Relaxed surfaces of GeAl2Fe3 (P-3m1)

Miller indices refer to the conventional cell with roughly a = 4.1 Å, c = 5.0 Å. A slab's termination, or an adsorbate's site, needn't be the most stable one. Unless it was free, the lattice is the bulk crystal's, which may come from another functional.

A (10-12) slab (12 Al, 18 Fe and 6 Ge atoms), relaxed in RPBE:
36
Lattice="4.0801 0 0 0 8.6543 0 0 0 24.4644" pbc="T T F"
Al 4.077 8.645 6.948
Ge 4.078 2.883 7.013
Fe 2.039 4.256 7.132
Al 4.079 5.811 7.075
Fe 2.037 1.485 7.202
Fe 2.038 7.262 7.184
Fe 0.003 1.416 9.109
Al 2.042 5.731 9.092
Ge 2.044 0.014 9.167
Al 2.042 2.928 9.219
Fe 0.002 4.34 9.152
Fe 0.004 7.243 9.2
Al 0.001 2.852 11.131
Fe 2.041 7.186 11.147
Al 0 0.046 11.244
Fe 2.041 1.446 11.194
Fe 2.041 4.365 11.238
Ge 0.001 5.773 11.188
Ge 2.041 2.894 13.237
Fe 0.001 4.302 13.186
Fe 0.001 7.221 13.23
Al 2.04 8.621 13.18
Fe 0.001 1.482 13.277
Al 2.041 5.815 13.293
Fe 2.044 1.424 15.224
Al 0.002 5.739 15.205
Al 0.002 2.936 15.332
Fe 2.042 4.327 15.272
Fe 2.043 7.251 15.315
Ge 0.004 8.653 15.257
Fe 4.078 1.405 17.241
Fe 4.077 7.183 17.222
Al 2.039 2.856 17.349
Fe 4.079 4.411 17.292
Ge 2.038 5.785 17.411
Al 2.037 0.022 17.476

A (10-12) slab with H added as an adsorbate (24 Al, 36 Fe, 12 Ge and 1 H atoms), relaxed in RPBE with the first 36 atoms held:
73
Lattice="8.1603 0 0 0 8.6543 0 0 0 24.4644" pbc="T T F"
Al 4.077 8.645 5.698
Al 8.157 8.645 5.698
Ge 4.078 2.883 5.763
Ge 8.158 2.883 5.763
Al 4.079 5.811 5.825
Al 8.159 5.811 5.825
Fe 2.039 4.256 5.882
Fe 6.119 4.256 5.882
Fe 2.038 7.262 5.934
Fe 6.118 7.262 5.934
Fe 2.037 1.485 5.952
Fe 6.117 1.485 5.952
Al 2.042 5.731 7.842
Al 6.122 5.731 7.842
Ge 2.044 0.014 7.917
Ge 6.124 0.014 7.917
Fe 0.003 1.416 7.859
Fe 4.083 1.416 7.859
Fe 0.002 4.34 7.902
Fe 4.082 4.34 7.902
Fe 0.004 7.243 7.95
Fe 4.084 7.243 7.95
Al 2.042 2.928 7.969
Al 6.122 2.928 7.969
Fe 2.041 1.446 9.944
Fe 6.121 1.446 9.944
Al 0.001 2.852 9.881
Al 4.081 2.852 9.881
Ge 0.001 5.773 9.938
Ge 4.081 5.773 9.938
Fe 2.041 7.186 9.897
Fe 6.121 7.186 9.897
Al 0 0.046 9.994
Al 4.08 0.046 9.994
Fe 2.041 4.365 9.988
Fe 6.121 4.365 9.988
Fe 0.001 4.302 11.935
Fe 4.08 4.303 11.935
Al 2.04 8.622 11.932
Al 6.119 8.621 11.93
Fe 0 1.483 12.021
Fe 4.079 1.478 12.026
Ge 2.041 2.893 11.986
Ge 6.119 2.893 11.985
Al 2.041 5.815 12.044
Al 6.118 5.815 12.042
Fe 0 7.219 11.972
Fe 4.08 7.222 11.986
Al 8.159 5.745 13.947
Ge 4.076 0.014 14.03
Fe 2.038 1.428 13.979
Fe 6.119 1.424 13.974
Fe 2.034 4.325 14.022
Fe 6.122 4.327 14.018
Al 4.077 5.728 13.96
Ge 8.159 8.648 13.985
Al 4.081 2.936 14.065
Al 8.155 2.933 14.075
Fe 2.042 7.251 14.066
Fe 6.113 7.252 14.064
Fe 8.155 1.354 15.977
Fe 4.075 1.494 16.043
Fe 8.156 4.44 16.031
Fe 4.074 7.162 15.973
Fe 8.154 7.206 15.963
Al 1.968 2.86 16.078
Al 6.174 2.859 16.079
Fe 4.081 4.363 16.075
Al 2.072 0.027 16.231
Al 6.075 0.028 16.227
Ge 2.041 5.784 16.165
Ge 6.109 5.786 16.159
H 3.763 2.913 16.978

A (10-12) slab with H added as an adsorbate (24 Al, 36 Fe, 12 Ge and 1 H atoms), relaxed in RPBE with the first 36 atoms held:
73
Lattice="8.1603 0 0 0 8.6543 0 0 0 24.4644" pbc="T T F"
Al 4.077 8.645 5.698
Al 8.157 8.645 5.698
Ge 4.078 2.883 5.763
Ge 8.158 2.883 5.763
Al 4.079 5.811 5.825
Al 8.159 5.811 5.825
Fe 2.039 4.256 5.882
Fe 6.119 4.256 5.882
Fe 2.038 7.262 5.934
Fe 6.118 7.262 5.934
Fe 2.037 1.485 5.952
Fe 6.117 1.485 5.952
Al 2.042 5.731 7.842
Al 6.122 5.731 7.842
Ge 2.044 0.014 7.917
Ge 6.124 0.014 7.917
Fe 0.003 1.416 7.859
Fe 4.083 1.416 7.859
Fe 0.002 4.34 7.902
Fe 4.082 4.34 7.902
Fe 0.004 7.243 7.95
Fe 4.084 7.243 7.95
Al 2.042 2.928 7.969
Al 6.122 2.928 7.969
Fe 2.041 1.446 9.944
Fe 6.121 1.446 9.944
Al 0.001 2.852 9.881
Al 4.081 2.852 9.881
Ge 0.001 5.773 9.938
Ge 4.081 5.773 9.938
Fe 2.041 7.186 9.897
Fe 6.121 7.186 9.897
Al 0 0.046 9.994
Al 4.08 0.046 9.994
Fe 2.041 4.365 9.988
Fe 6.121 4.365 9.988
Fe 0 4.298 11.936
Fe 4.08 4.303 11.939
Al 2.041 8.621 11.93
Al 6.122 8.624 11.93
Fe 0.004 1.483 12.023
Fe 4.079 1.484 12.019
Ge 2.041 2.894 11.989
Ge 6.122 2.891 11.988
Al 2.041 5.814 12.045
Al 6.12 5.814 12.042
Fe 0 7.223 11.979
Fe 4.081 7.217 11.977
Al -0.001 5.733 13.939
Ge 8.159 0.005 14.006
Fe 2.05 1.423 13.981
Fe 6.121 1.423 13.982
Fe 2.042 4.328 14.028
Fe 6.121 4.33 14.025
Al 4.079 5.743 13.963
Ge 4.083 8.646 13.985
Al 0.001 2.938 14.08
Al 4.084 2.939 14.074
Fe 6.126 7.249 14.065
Fe 2.033 7.253 14.07
Fe 0.008 7.145 15.947
Fe 0.025 1.418 16.001
Fe 4.107 1.382 15.964
Fe 0.001 4.436 16.03
Fe 4.073 4.393 16.044
Fe 4.073 7.226 15.977
Al 2.046 2.838 16.104
Al 6.137 2.856 16.101
Al 2.018 0.049 16.238
Al 6.163 0.017 16.229
Ge 2.065 5.788 16.165
Ge 6.094 5.79 16.155
H 0.872 1.465 17.326
